Relaxed crystal structures

AgBS2 (I-42d), no spin, relaxed in r2SCAN:
{"group": "I-42d", "cell": {"a": 5.498, "c": 8.541}, "sites": [["Ag", "4a", 0, 0, 0], ["B", "4b", 0, 0, 0.5], ["S", "8d", 0.3397, 0.25, 0.125]]}
